Relaxed structures from a DFT study of CF3COOH adsorbed on bare Cu2O(111)

They can include metastable forms and reference structures, such as a clean host or a free molecule. Learned potentials proposed many of the starting structures, and made any amorphous part.

A slab (C2Cu64F3HO34), relaxed in r2SCAN+rVV10 with the first 48 atoms held:
104
Lattice="11.9648 0 0 -5.9824 10.3618 0 0 0 30" pbc="T T F"
O 3.5 1.739 5
O 9.482 1.739 5
O 0.509 6.92 5
O 6.491 6.92 5
Cu -1.04 2.603 5.627
Cu 4.942 2.603 5.627
Cu -4.031 7.784 5.627
Cu 1.951 7.784 5.627
Cu 3.378 0.077 5.687
Cu 9.361 0.077 5.687
Cu 2.124 2.662 5.716
Cu 8.107 2.662 5.716
Cu 0.387 5.258 5.687
Cu 6.369 5.258 5.687
Cu -0.867 7.843 5.716
Cu 5.116 7.843 5.716
O 0.505 3.472 6.111
O 6.487 3.472 6.111
O -2.486 8.653 6.111
O 3.496 8.653 6.111
Cu -2.011 4.684 6.224
Cu 3.971 4.684 6.224
Cu -5.002 9.865 6.224
Cu 0.98 9.865 6.224
O -0.15 0.395 7.472
O 5.833 0.395 7.472
O -3.141 5.576 7.472
O 2.841 5.576 7.472
Cu 0.05 3.676 7.914
Cu 6.032 3.676 7.914
Cu -2.941 8.857 7.914
Cu 3.041 8.857 7.914
Cu 1.334 1.229 8.211
Cu 4.325 1.218 8.158
Cu 7.316 1.229 8.211
Cu 10.307 1.218 8.158
Cu -1.658 6.41 8.211
Cu 1.334 6.399 8.158
Cu 4.325 6.41 8.211
Cu 7.316 6.399 8.158
Cu 2.772 3.872 8.253
Cu 8.754 3.872 8.253
Cu -0.219 9.053 8.253
Cu 5.763 9.053 8.253
O 2.842 2.11 8.836
O 8.824 2.11 8.836
O -0.149 7.291 8.836
O 5.833 7.291 8.836
O 5.756 3.763 9.748
O -0.18 3.905 9.745
O -3.31 8.872 9.732
O 2.775 9.055 9.745
Cu 4.272 4.748 10.273
Cu -4.723 9.92 10.315
Cu 1.204 9.863 10.327
Cu 5.702 2.025 10.393
Cu -0.169 2.188 10.433
Cu 1.306 4.786 10.409
Cu -1.816 9.719 10.428
Cu 4.275 9.952 10.37
Cu 7.264 4.57 10.467
Cu -1.691 4.685 10.474
Cu -3.256 7.167 10.471
Cu 2.819 7.347 10.465
Cu 2.799 1.854 10.665
Cu 8.875 2.039 10.667
Cu 5.773 6.991 10.66
Cu -0.137 7.371 10.662
O 5.634 0.291 11.033
O -0.21 0.46 11.047
O 2.807 5.611 11.09
O 8.738 5.444 11.176
Cu 5.971 9.546 12.436
O 2.738 1.527 12.498
O 9.013 1.974 12.505
Cu 3.241 4.391 12.467
O 5.666 6.564 12.474
O -0.088 7.455 12.499
Cu -1.44 3.023 12.627
Cu 6.616 0.237 12.656
Cu -0.065 5.618 12.665
Cu -1.825 7.962 12.844
Cu 9.034 0.181 12.939
Cu 1.432 2.751 12.872
Cu 4.347 7.788 12.889
Cu 1.514 8.277 12.89
Cu -3.477 10.099 12.894
Cu 4.304 2.349 13.026
Cu 7.336 2.572 12.967
Cu 5.664 4.789 12.964
Cu -2.852 5.287 12.979
Cu 7.142 7.539 12.987
O 0.065 3.885 13.37
O -3.402 8.439 13.584
O 3.079 8.861 13.571
O 5.781 3.134 13.672
H -0.256 4.01 14.36
O -2.833 5.161 14.813
O -0.901 4.279 15.616
C -2.03 4.782 15.71
C -2.544 5.048 17.147
F 8.09 4.976 17.22
F -2.172 6.288 17.513
F -2.027 4.183 18.019

A slab (C2Cu64F3HO34), relaxed in r2SCAN+rVV10 with the first 48 atoms held:
104
Lattice="11.9648 0 0 -5.9824 10.3618 0 0 0 30" pbc="T T F"
O 3.5 1.739 5
O 9.482 1.739 5
O 0.509 6.92 5
O 6.491 6.92 5
Cu -1.04 2.603 5.627
Cu 4.942 2.603 5.627
Cu -4.031 7.784 5.627
Cu 1.951 7.784 5.627
Cu 3.378 0.077 5.687
Cu 9.361 0.077 5.687
Cu 2.124 2.662 5.716
Cu 8.107 2.662 5.716
Cu 0.387 5.258 5.687
Cu 6.369 5.258 5.687
Cu -0.867 7.843 5.716
Cu 5.116 7.843 5.716
O 0.505 3.472 6.111
O 6.487 3.472 6.111
O -2.486 8.653 6.111
O 3.496 8.653 6.111
Cu -2.011 4.684 6.224
Cu 3.971 4.684 6.224
Cu -5.002 9.865 6.224
Cu 0.98 9.865 6.224
O -0.15 0.395 7.472
O 5.833 0.395 7.472
O -3.141 5.576 7.472
O 2.841 5.576 7.472
Cu 0.05 3.676 7.914
Cu 6.032 3.676 7.914
Cu -2.941 8.857 7.914
Cu 3.041 8.857 7.914
Cu 1.334 1.229 8.211
Cu 4.325 1.218 8.158
Cu 7.316 1.229 8.211
Cu 10.307 1.218 8.158
Cu -1.658 6.41 8.211
Cu 1.334 6.399 8.158
Cu 4.325 6.41 8.211
Cu 7.316 6.399 8.158
Cu 2.772 3.872 8.253
Cu 8.754 3.872 8.253
Cu -0.219 9.053 8.253
Cu 5.763 9.053 8.253
O 2.842 2.11 8.836
O 8.824 2.11 8.836
O -0.149 7.291 8.836
O 5.833 7.291 8.836
O -0.271 3.87 9.738
O 2.725 8.953 9.742
O -3.307 9.082 9.725
O 5.806 3.694 9.753
Cu 1.312 4.676 10.306
Cu 7.247 4.728 10.307
Cu 4.234 9.92 10.256
Cu 4.33 4.559 10.445
Cu -1.753 4.78 10.377
Cu 2.808 7.218 10.387
Cu -3.285 7.37 10.422
Cu -4.771 9.975 10.411
Cu 5.781 1.984 10.476
Cu -0.287 2.166 10.465
Cu 1.231 9.767 10.469
Cu -1.787 9.855 10.456
Cu 8.769 1.817 10.661
Cu 2.728 2.192 10.659
Cu 5.757 7.04 10.665
Cu -0.311 7.212 10.662
O 2.853 5.484 11.026
O -3.255 5.644 11.043
O 11.673 0.431 11.09
O 5.726 0.259 11.169
Cu 8.516 4.375 12.437
O 8.816 1.389 12.477
O 2.601 2.282 12.492
O 5.753 6.719 12.499
O -0.532 7.155 12.495
Cu 5.245 9.581 12.468
Cu 1.858 5.427 12.639
Cu -2.04 8.21 12.611
Cu 2.575 0.447 12.667
Cu 4.34 2.787 12.844
Cu 10.134 2.613 12.899
Cu 1 3.101 12.887
Cu 5.991 4.929 12.892
Cu -0.552 5.364 12.941
Cu 7.059 7.944 12.878
Cu 5.371 0.101 12.976
Cu 7.339 2.366 12.979
Cu 4.183 7.538 13.02
Cu 1.143 7.759 12.964
Cu 2.823 9.974 12.963
O -3.537 9.077 13.371
O 5.919 3.267 13.577
O -0.561 3.684 13.58
O 2.701 8.317 13.664
H -3.203 9.19 14.358
O -0.607 10.313 14.808
O -2.535 9.421 15.611
C -1.397 9.904 15.703
C -0.852 10.084 17.143
F 0.481 10.095 17.176
F 4.69 0.897 17.628
F -1.285 9.113 17.948

A slab (C2Cu64F3HO34), relaxed in r2SCAN+rVV10 with the first 48 atoms held:
104
Lattice="11.9648 0 0 -5.9824 10.3618 0 0 0 30" pbc="T T F"
O 3.5 1.739 5
O 9.482 1.739 5
O 0.509 6.92 5
O 6.491 6.92 5
Cu -1.04 2.603 5.627
Cu 4.942 2.603 5.627
Cu -4.031 7.784 5.627
Cu 1.951 7.784 5.627
Cu 3.378 0.077 5.687
Cu 9.361 0.077 5.687
Cu 2.124 2.662 5.716
Cu 8.107 2.662 5.716
Cu 0.387 5.258 5.687
Cu 6.369 5.258 5.687
Cu -0.867 7.843 5.716
Cu 5.116 7.843 5.716
O 0.505 3.472 6.111
O 6.487 3.472 6.111
O -2.486 8.653 6.111
O 3.496 8.653 6.111
Cu -2.011 4.684 6.224
Cu 3.971 4.684 6.224
Cu -5.002 9.865 6.224
Cu 0.98 9.865 6.224
O -0.15 0.395 7.472
O 5.833 0.395 7.472
O -3.141 5.576 7.472
O 2.841 5.576 7.472
Cu 0.05 3.676 7.914
Cu 6.032 3.676 7.914
Cu -2.941 8.857 7.914
Cu 3.041 8.857 7.914
Cu 1.334 1.229 8.211
Cu 4.325 1.218 8.158
Cu 7.316 1.229 8.211
Cu 10.307 1.218 8.158
Cu -1.658 6.41 8.211
Cu 1.334 6.399 8.158
Cu 4.325 6.41 8.211
Cu 7.316 6.399 8.158
Cu 2.772 3.872 8.253
Cu 8.754 3.872 8.253
Cu -0.219 9.053 8.253
Cu 5.763 9.053 8.253
O 2.842 2.11 8.836
O 8.824 2.11 8.836
O -0.149 7.291 8.836
O 5.833 7.291 8.836
O -0.27 3.868 9.738
O 2.725 8.953 9.742
O -3.308 9.08 9.725
O 5.806 3.696 9.753
Cu 1.312 4.675 10.307
Cu 7.248 4.728 10.306
Cu 4.234 9.92 10.255
Cu 4.329 4.56 10.445
Cu -1.752 4.779 10.377
Cu 2.808 7.217 10.387
Cu -3.285 7.368 10.422
Cu -4.771 9.974 10.412
Cu 5.781 1.986 10.474
Cu -0.286 2.164 10.465
Cu 1.231 9.768 10.466
Cu -1.788 9.854 10.455
Cu 8.769 1.815 10.661
Cu 2.729 2.19 10.66
Cu 5.757 7.039 10.665
Cu -0.309 7.209 10.662
O 2.852 5.484 11.027
O -3.254 5.643 11.044
O 11.673 0.429 11.091
O 5.726 0.259 11.165
Cu 8.516 4.371 12.436
O 8.815 1.385 12.477
O 2.604 2.277 12.493
O 5.752 6.716 12.499
O -0.531 7.15 12.495
Cu 5.244 9.577 12.466
Cu 1.859 5.424 12.641
Cu -2.04 8.206 12.607
Cu 2.579 0.442 12.671
Cu 4.342 2.782 12.846
Cu 10.134 2.609 12.898
Cu 1.002 3.096 12.886
Cu 5.992 4.926 12.892
Cu -0.55 5.36 12.94
Cu 7.059 7.94 12.879
Cu 5.38 0.089 12.971
Cu 7.34 2.363 12.981
Cu 4.183 7.534 13.021
Cu 1.143 7.755 12.967
Cu 2.823 9.971 12.964
O -3.535 9.071 13.374
O 5.92 3.265 13.578
O -0.559 3.679 13.578
O 2.701 8.314 13.666
H -3.198 9.175 14.357
O -0.587 10.278 14.799
O -2.511 9.387 15.615
C -1.368 9.856 15.699
C -0.738 9.961 17.111
F 0.392 9.239 17.159
F 5.553 0.874 17.384
F -1.559 9.516 18.058

A slab (C2Cu64F3HO34), relaxed in r2SCAN+rVV10 with the first 48 atoms held:
104
Lattice="11.9648 0 0 -5.9824 10.3618 0 0 0 30" pbc="T T F"
O 3.5 1.739 5
O 9.482 1.739 5
O 0.509 6.92 5
O 6.491 6.92 5
Cu -1.04 2.603 5.627
Cu 4.942 2.603 5.627
Cu -4.031 7.784 5.627
Cu 1.951 7.784 5.627
Cu 3.378 0.077 5.687
Cu 9.361 0.077 5.687
Cu 2.124 2.662 5.716
Cu 8.107 2.662 5.716
Cu 0.387 5.258 5.687
Cu 6.369 5.258 5.687
Cu -0.867 7.843 5.716
Cu 5.116 7.843 5.716
O 0.505 3.472 6.111
O 6.487 3.472 6.111
O -2.486 8.653 6.111
O 3.496 8.653 6.111
Cu -2.011 4.684 6.224
Cu 3.971 4.684 6.224
Cu -5.002 9.865 6.224
Cu 0.98 9.865 6.224
O -0.15 0.395 7.472
O 5.833 0.395 7.472
O -3.141 5.576 7.472
O 2.841 5.576 7.472
Cu 0.05 3.676 7.914
Cu 6.032 3.676 7.914
Cu -2.941 8.857 7.914
Cu 3.041 8.857 7.914
Cu 1.334 1.229 8.211
Cu 4.325 1.218 8.158
Cu 7.316 1.229 8.211
Cu 10.307 1.218 8.158
Cu -1.658 6.41 8.211
Cu 1.334 6.399 8.158
Cu 4.325 6.41 8.211
Cu 7.316 6.399 8.158
Cu 2.772 3.872 8.253
Cu 8.754 3.872 8.253
Cu -0.219 9.053 8.253
Cu 5.763 9.053 8.253
O 2.842 2.11 8.836
O 8.824 2.11 8.836
O -0.149 7.291 8.836
O 5.833 7.291 8.836
O -0.226 3.904 9.737
O -3.299 8.851 9.735
O 2.771 9.059 9.745
O 5.794 3.767 9.754
Cu 4.295 4.729 10.273
Cu -4.712 9.903 10.314
Cu 1.2 9.879 10.315
Cu 5.724 2.03 10.399
Cu -0.185 2.182 10.417
Cu 1.285 4.766 10.379
Cu 2.82 7.344 10.447
Cu -1.812 9.714 10.428
Cu 4.277 9.947 10.366
Cu 7.285 4.567 10.524
Cu -1.729 4.692 10.502
Cu -3.255 7.158 10.505
Cu 2.762 1.857 10.667
Cu 8.813 1.996 10.664
Cu 5.779 6.99 10.658
Cu -0.101 7.386 10.661
O 5.629 0.297 11.039
O -0.202 0.451 11.032
O 2.805 5.594 11.03
O 8.722 5.465 11.284
Cu 3.156 4.391 12.443
Cu 5.952 9.542 12.432
O 2.665 1.516 12.497
O 8.93 1.881 12.497
Cu -1.483 2.913 12.506
Cu 0.043 5.563 12.506
O 5.69 6.553 12.468
O -0.009 7.439 12.494
Cu 6.597 0.117 12.668
Cu -1.751 7.956 12.819
Cu 7.254 2.5 12.938
Cu 1.38 2.738 12.947
Cu 5.616 4.771 12.934
Cu 4.381 7.758 12.938
Cu 1.579 8.229 12.947
Cu -3.48 10.076 12.883
Cu 9.015 0.111 12.977
Cu 4.224 2.349 13.019
Cu -2.541 5.21 12.988
Cu 7.172 7.539 12.954
O -0.046 3.841 13.407
O -3.345 8.407 13.545
O 5.717 3.116 13.644
O 3.127 8.812 13.663
O -1.829 4.686 14.626
C -0.588 4.261 14.733
F 10.713 2.005 15.174
O 0.326 5.218 15.196
C -0.484 3.01 15.643
H -0.21 5.919 15.586
F 0.779 2.545 15.707
F -0.884 3.294 16.879

A slab (C2Cu64F3HO34), relaxed in r2SCAN+rVV10 with the first 48 atoms held:
104
Lattice="11.9648 0 0 -5.9824 10.3618 0 0 0 30" pbc="T T F"
O 3.5 1.739 5
O 9.482 1.739 5
O 0.509 6.92 5
O 6.491 6.92 5
Cu -1.04 2.603 5.627
Cu 4.942 2.603 5.627
Cu -4.031 7.784 5.627
Cu 1.951 7.784 5.627
Cu 3.378 0.077 5.687
Cu 9.361 0.077 5.687
Cu 2.124 2.662 5.716
Cu 8.107 2.662 5.716
Cu 0.387 5.258 5.687
Cu 6.369 5.258 5.687
Cu -0.867 7.843 5.716
Cu 5.116 7.843 5.716
O 0.505 3.472 6.111
O 6.487 3.472 6.111
O -2.486 8.653 6.111
O 3.496 8.653 6.111
Cu -2.011 4.684 6.224
Cu 3.971 4.684 6.224
Cu -5.002 9.865 6.224
Cu 0.98 9.865 6.224
O -0.15 0.395 7.472
O 5.833 0.395 7.472
O -3.141 5.576 7.472
O 2.841 5.576 7.472
Cu 0.05 3.676 7.914
Cu 6.032 3.676 7.914
Cu -2.941 8.857 7.914
Cu 3.041 8.857 7.914
Cu 1.334 1.229 8.211
Cu 4.325 1.218 8.158
Cu 7.316 1.229 8.211
Cu 10.307 1.218 8.158
Cu -1.658 6.41 8.211
Cu 1.334 6.399 8.158
Cu 4.325 6.41 8.211
Cu 7.316 6.399 8.158
Cu 2.772 3.872 8.253
Cu 8.754 3.872 8.253
Cu -0.219 9.053 8.253
Cu 5.763 9.053 8.253
O 2.842 2.11 8.836
O 8.824 2.11 8.836
O -0.149 7.291 8.836
O 5.833 7.291 8.836
O 5.712 3.869 9.738
O -3.257 8.953 9.742
O 2.674 9.081 9.725
O -0.176 3.698 9.753
Cu 1.266 4.729 10.307
Cu 7.294 4.675 10.307
Cu -1.748 9.92 10.255
Cu -1.653 4.561 10.445
Cu 4.23 4.779 10.377
Cu -3.174 7.218 10.387
Cu 2.697 7.369 10.423
Cu 1.211 9.974 10.412
Cu -0.202 1.988 10.474
Cu 5.696 2.164 10.465
Cu -4.752 9.769 10.466
Cu 4.194 9.855 10.454
Cu 2.787 1.816 10.661
Cu 8.712 2.192 10.659
Cu -0.225 7.04 10.665
Cu 5.672 7.21 10.662
O -3.131 5.484 11.027
O 2.729 5.643 11.044
O 5.691 0.43 11.092
O 11.708 0.261 11.163
Cu 2.533 4.373 12.438
O 2.832 1.387 12.477
O 8.587 2.28 12.493
O -0.231 6.718 12.5
O 5.45 7.151 12.495
Cu -0.74 9.579 12.467
Cu 7.841 5.426 12.641
Cu 3.941 8.207 12.607
Cu 8.561 0.445 12.669
Cu 10.325 2.785 12.846
Cu 4.151 2.61 12.898
Cu 6.984 3.099 12.886
Cu 0.009 4.928 12.893
Cu 5.431 5.361 12.94
Cu 1.076 7.942 12.879
Cu 11.363 0.09 12.97
Cu 1.357 2.365 12.981
Cu -1.801 7.536 13.021
Cu 7.124 7.757 12.968
Cu -3.161 9.972 12.964
O 2.446 9.075 13.373
O -0.062 3.267 13.58
O 5.423 3.68 13.578
O -3.282 8.316 13.666
H 2.782 9.18 14.356
O 5.401 10.267 14.797
O 3.471 9.392 15.613
C 4.621 9.841 15.696
F 6.282 8.997 17.146
C 5.273 9.884 17.101
F -0.207 0.736 17.355
F 4.406 9.579 18.062

A slab (C2Cu64F3HO34), relaxed in r2SCAN+rVV10 with the first 48 atoms held:
104
Lattice="11.9648 0 0 -5.9824 10.3618 0 0 0 30" pbc="T T F"
O 3.5 1.739 5
O 9.482 1.739 5
O 0.509 6.92 5
O 6.491 6.92 5
Cu -1.04 2.603 5.627
Cu 4.942 2.603 5.627
Cu -4.031 7.784 5.627
Cu 1.951 7.784 5.627
Cu 3.378 0.077 5.687
Cu 9.361 0.077 5.687
Cu 2.124 2.662 5.716
Cu 8.107 2.662 5.716
Cu 0.387 5.258 5.687
Cu 6.369 5.258 5.687
Cu -0.867 7.843 5.716
Cu 5.116 7.843 5.716
O 0.505 3.472 6.111
O 6.487 3.472 6.111
O -2.486 8.653 6.111
O 3.496 8.653 6.111
Cu -2.011 4.684 6.224
Cu 3.971 4.684 6.224
Cu -5.002 9.865 6.224
Cu 0.98 9.865 6.224
O -0.15 0.395 7.472
O 5.833 0.395 7.472
O -3.141 5.576 7.472
O 2.841 5.576 7.472
Cu 0.05 3.676 7.914
Cu 6.032 3.676 7.914
Cu -2.941 8.857 7.914
Cu 3.041 8.857 7.914
Cu 1.334 1.229 8.211
Cu 4.325 1.218 8.158
Cu 7.316 1.229 8.211
Cu 10.307 1.218 8.158
Cu -1.658 6.41 8.211
Cu 1.334 6.399 8.158
Cu 4.325 6.41 8.211
Cu 7.316 6.399 8.158
Cu 2.772 3.872 8.253
Cu 8.754 3.872 8.253
Cu -0.219 9.053 8.253
Cu 5.763 9.053 8.253
O 2.842 2.11 8.836
O 8.824 2.11 8.836
O -0.149 7.291 8.836
O 5.833 7.291 8.836
O 5.71 3.871 9.738
O -3.258 8.954 9.742
O 2.675 9.084 9.725
O -0.177 3.695 9.753
Cu 1.264 4.729 10.307
Cu 7.294 4.676 10.306
Cu -1.749 9.92 10.255
Cu -1.653 4.56 10.446
Cu 4.228 4.781 10.377
Cu -3.174 7.218 10.386
Cu 2.696 7.372 10.423
Cu 1.21 9.976 10.411
Cu -0.201 1.985 10.476
Cu 5.693 2.167 10.465
Cu -4.753 9.768 10.47
Cu 4.195 9.856 10.457
Cu 2.785 1.818 10.661
Cu 8.709 2.196 10.659
Cu -0.229 7.041 10.664
Cu 5.668 7.215 10.662
O -3.131 5.485 11.026
O 2.726 5.646 11.042
O 5.689 0.432 11.09
O 11.708 0.259 11.17
Cu 2.529 4.382 12.441
O 2.83 1.394 12.478
O 8.581 2.288 12.492
O -0.238 6.725 12.499
O 5.443 7.161 12.495
Cu -0.745 9.588 12.471
Cu 7.835 5.437 12.636
Cu 3.935 8.215 12.617
Cu 8.553 0.451 12.662
Cu 10.32 2.792 12.843
Cu 4.148 2.619 12.898
Cu 6.98 3.108 12.884
Cu 0.004 4.935 12.891
Cu 5.426 5.371 12.94
Cu 1.068 7.949 12.879
Cu 11.344 0.109 12.975
Cu 1.353 2.372 12.98
Cu -1.808 7.543 13.021
Cu 7.117 7.766 12.967
Cu -3.165 9.98 12.964
O 2.437 9.082 13.371
O -0.066 3.273 13.577
O 5.418 3.69 13.577
O -3.289 8.324 13.667
H 2.76 9.206 14.358
O 5.352 10.334 14.807
O 3.415 9.469 15.619
C 4.553 9.948 15.707
C 5.149 10.121 17.128
F 6.289 9.423 17.233
F -0.552 1.051 17.353
F 4.313 9.703 18.073

A slab (C2Cu64F3HO34), relaxed in r2SCAN+rVV10 with the first 48 atoms held:
104
Lattice="11.9648 0 0 -5.9824 10.3618 0 0 0 30" pbc="T T F"
O 3.5 1.739 5
O 9.482 1.739 5
O 0.509 6.92 5
O 6.491 6.92 5
Cu -1.04 2.603 5.627
Cu 4.942 2.603 5.627
Cu -4.031 7.784 5.627
Cu 1.951 7.784 5.627
Cu 3.378 0.077 5.687
Cu 9.361 0.077 5.687
Cu 2.124 2.662 5.716
Cu 8.107 2.662 5.716
Cu 0.387 5.258 5.687
Cu 6.369 5.258 5.687
Cu -0.867 7.843 5.716
Cu 5.116 7.843 5.716
O 0.505 3.472 6.111
O 6.487 3.472 6.111
O -2.486 8.653 6.111
O 3.496 8.653 6.111
Cu -2.011 4.684 6.224
Cu 3.971 4.684 6.224
Cu -5.002 9.865 6.224
Cu 0.98 9.865 6.224
O -0.15 0.395 7.472
O 5.833 0.395 7.472
O -3.141 5.576 7.472
O 2.841 5.576 7.472
Cu 0.05 3.676 7.914
Cu 6.032 3.676 7.914
Cu -2.941 8.857 7.914
Cu 3.041 8.857 7.914
Cu 1.334 1.229 8.211
Cu 4.325 1.218 8.158
Cu 7.316 1.229 8.211
Cu 10.307 1.218 8.158
Cu -1.658 6.41 8.211
Cu 1.334 6.399 8.158
Cu 4.325 6.41 8.211
Cu 7.316 6.399 8.158
Cu 2.772 3.872 8.253
Cu 8.754 3.872 8.253
Cu -0.219 9.053 8.253
Cu 5.763 9.053 8.253
O 2.842 2.11 8.836
O 8.824 2.11 8.836
O -0.149 7.291 8.836
O 5.833 7.291 8.836
O -0.349 3.655 9.736
O 5.775 3.956 9.737
O -3.161 9.125 9.734
O 2.752 8.905 9.75
Cu 4.177 4.692 10.329
Cu 1.293 9.908 10.298
Cu 5.814 2.242 10.437
Cu 1.137 4.507 10.438
Cu -1.74 4.693 10.376
Cu 7.281 4.838 10.365
Cu 2.67 7.17 10.402
Cu -1.671 10.022 10.378
Cu -0.279 1.947 10.47
Cu -3.136 7.42 10.451
Cu 4.24 9.728 10.49
Cu -4.685 9.863 10.476
Cu 8.679 1.844 10.646
Cu 2.965 2.156 10.665
Cu -0.218 7.048 10.665
Cu 5.938 7.343 10.671
O 5.837 0.499 11.017
O 2.605 5.432 11.044
O -3.166 5.678 11.039
O 11.711 0.223 11.182
Cu 1.239 2.893 12.439
O 8.477 1.535 12.462
O 3.035 2.285 12.499
O -0.287 6.735 12.502
O 6.065 7.411 12.515
Cu 0.071 9.673 12.477
Cu 8.825 4.577 12.557
Cu 3.675 5.612 12.601
Cu 3.101 0.46 12.785
Cu -4.351 8.36 12.817
Cu 10.006 2.459 12.887
Cu 7.245 2.812 12.933
Cu 4.551 3.251 12.879
Cu 4.346 7.939 12.913
Cu -1.593 7.981 12.876
Cu 2.551 10.101 12.895
Cu -0.002 0.575 12.975
Cu -0.475 4.977 12.968
Cu 6.069 5.626 12.978
Cu 1.269 7.624 12.968
O -2.842 9.138 13.425
O -0.37 3.214 13.545
O 6.045 3.95 13.625
O 2.752 8.44 13.574
O 0.007 1.242 14.709
C 0.037 2.544 14.848
O 1.283 3.091 15.152
H 1.876 2.337 15.262
F 9.737 2.663 15.601
C -0.974 3.062 15.901
F -0.985 4.404 15.961
F -0.672 2.592 17.107

A slab (C2Cu64F3HO34), relaxed in r2SCAN+rVV10 with the first 48 atoms held:
104
Lattice="11.9648 0 0 -5.9824 10.3618 0 0 0 30" pbc="T T F"
O 3.5 1.739 5
O 9.482 1.739 5
O 0.509 6.92 5
O 6.491 6.92 5
Cu -1.04 2.603 5.627
Cu 4.942 2.603 5.627
Cu -4.031 7.784 5.627
Cu 1.951 7.784 5.627
Cu 3.378 0.077 5.687
Cu 9.361 0.077 5.687
Cu 2.124 2.662 5.716
Cu 8.107 2.662 5.716
Cu 0.387 5.258 5.687
Cu 6.369 5.258 5.687
Cu -0.867 7.843 5.716
Cu 5.116 7.843 5.716
O 0.505 3.472 6.111
O 6.487 3.472 6.111
O -2.486 8.653 6.111
O 3.496 8.653 6.111
Cu -2.011 4.684 6.224
Cu 3.971 4.684 6.224
Cu -5.002 9.865 6.224
Cu 0.98 9.865 6.224
O -0.15 0.395 7.472
O 5.833 0.395 7.472
O -3.141 5.576 7.472
O 2.841 5.576 7.472
Cu 0.05 3.676 7.914
Cu 6.032 3.676 7.914
Cu -2.941 8.857 7.914
Cu 3.041 8.857 7.914
Cu 1.334 1.229 8.211
Cu 4.325 1.218 8.158
Cu 7.316 1.229 8.211
Cu 10.307 1.218 8.158
Cu -1.658 6.41 8.211
Cu 1.334 6.399 8.158
Cu 4.325 6.41 8.211
Cu 7.316 6.399 8.158
Cu 2.772 3.872 8.253
Cu 8.754 3.872 8.253
Cu -0.219 9.053 8.253
Cu 5.763 9.053 8.253
O 2.842 2.11 8.836
O 8.824 2.11 8.836
O -0.149 7.291 8.836
O 5.833 7.291 8.836
O -0.319 3.695 9.732
O 5.764 3.872 9.745
O 2.765 8.944 9.748
O -3.17 9.082 9.745
Cu -1.734 4.74 10.315
Cu 4.194 4.681 10.328
Cu 1.28 9.929 10.272
Cu 1.176 4.541 10.427
Cu 7.264 4.769 10.37
Cu 2.712 7.207 10.393
Cu -3.16 7.366 10.433
Cu -1.685 9.965 10.409
Cu -0.264 1.99 10.469
Cu 5.809 2.164 10.465
Cu 4.273 9.754 10.463
Cu -4.681 9.865 10.473
Cu 8.764 1.81 10.66
Cu 2.851 2.189 10.662
Cu -0.194 7.035 10.665
Cu 5.882 7.215 10.667
O 2.643 5.473 11.034
O -3.204 5.638 11.049
O 5.798 0.429 11.091
O 11.73 0.267 11.169
Cu 8.959 4.358 12.433
O 8.657 1.377 12.473
O 2.897 2.271 12.499
O -0.257 6.703 12.498
O 6.021 7.146 12.505
Cu 0.249 9.565 12.463
Cu -4.432 8.197 12.623
Cu 2.918 0.435 12.665
Cu 3.623 5.412 12.658
Cu 1.16 2.776 12.847
Cu 7.336 2.6 12.888
Cu 4.501 3.09 12.889
Cu -0.49 4.913 12.896
Cu 6.041 5.354 12.94
Cu -1.563 7.928 12.872
Cu 0.12 0.085 12.974
Cu 10.131 2.352 12.989
Cu 1.309 7.523 13.026
Cu 4.344 7.746 12.969
Cu 2.673 9.963 12.963
O -2.93 9.063 13.369
O -0.415 3.254 13.589
O 6.067 3.671 13.571
O 2.788 8.308 13.671
H -3.255 9.186 14.356
O -5.876 10.261 14.803
O -3.921 9.435 15.612
C -5.079 9.869 15.7
C -5.698 9.89 17.12
F 11.36 0.513 17.262
F 5.631 8.721 17.324
F -4.765 10.025 18.06
